Relaxed point defects in Ca5Pt2Bi (I4/mcm)

Each is one defect in a periodic cell, named by the atoms that it adds and removes. Nearby atoms may have rearranged, and its site needn't be the most stable one. Unless it was free, the lattice is the bulk crystal's, which may come from another functional.

One interstitial H atom (Bi2Ca10HPt4), relaxed in PBE with the lattice free:
17
Lattice="-7.9079 0 0 0 -7.9079 0 11.8618 11.8619 7.2294" pbc="T T T"
Pt -6.885 -4.991 0.027
Pt -1.019 -2.95 0.027
Ca 1.311 -2.661 1.897
Ca -1.307 2.628 1.897
Ca -2.702 -1.267 1.972
Ca 2.705 1.234 1.972
Bi 0.002 -0.017 3.614
H 3.956 -0.017 3.614
Bi 3.956 3.937 3.614
Ca 5.206 1.234 5.256
Ca 1.311 2.628 5.33
Ca 6.601 5.246 5.33
Ca 2.705 6.641 5.256
Pt 8.93 4.958 7.201
Ca 7.91 7.891 7.229
Pt 6.889 10.825 7.201
Ca 3.956 11.845 7.229
